Relaxed crystal structures

ThCr4Al8 (I4/mmm), relaxed in r2SCAN:
{"group": "I4/mmm", "cell": {"a": 9.095, "c": 5.184}, "sites": [["Th", "2a", 0, 0, 0], ["Cr", "8f", 0.25, 0.25, 0.25], ["Al", "8i", 0.353, 0, 0], ["Al", "8j", 0.2751, 0.5, 0]]}

Mn3Al10 (P63/mmc), no spin, relaxed in r2SCAN:
{"group": "P6_3/mmc", "cell": {"a": 7.434, "c": 7.735}, "sites": [["Mn", "6h", 0.1214, 0.2428, 0.25], ["Al", "6h", 0.457, 0.914, 0.25], ["Al", "12k", 0.1991, 0.3982, 0.5637], ["Al", "2a", 0, 0, 0]]}

ThFeAl4 (Cmcm), relaxed in r2SCAN:
{"group": "Cmcm", "cell": {"a": 4.15, "b": 15.787, "c": 6.678}, "sites": [["Th", "4c", 0, 0.1175, 0.25], ["Fe", "4c", 0, 0.7701, 0.25], ["Al", "4c", 0, 0.9198, 0.25], ["Al", "4b", 0, 0.5, 0], ["Al", "8f", 0, 0.3114, 0.0586]]}
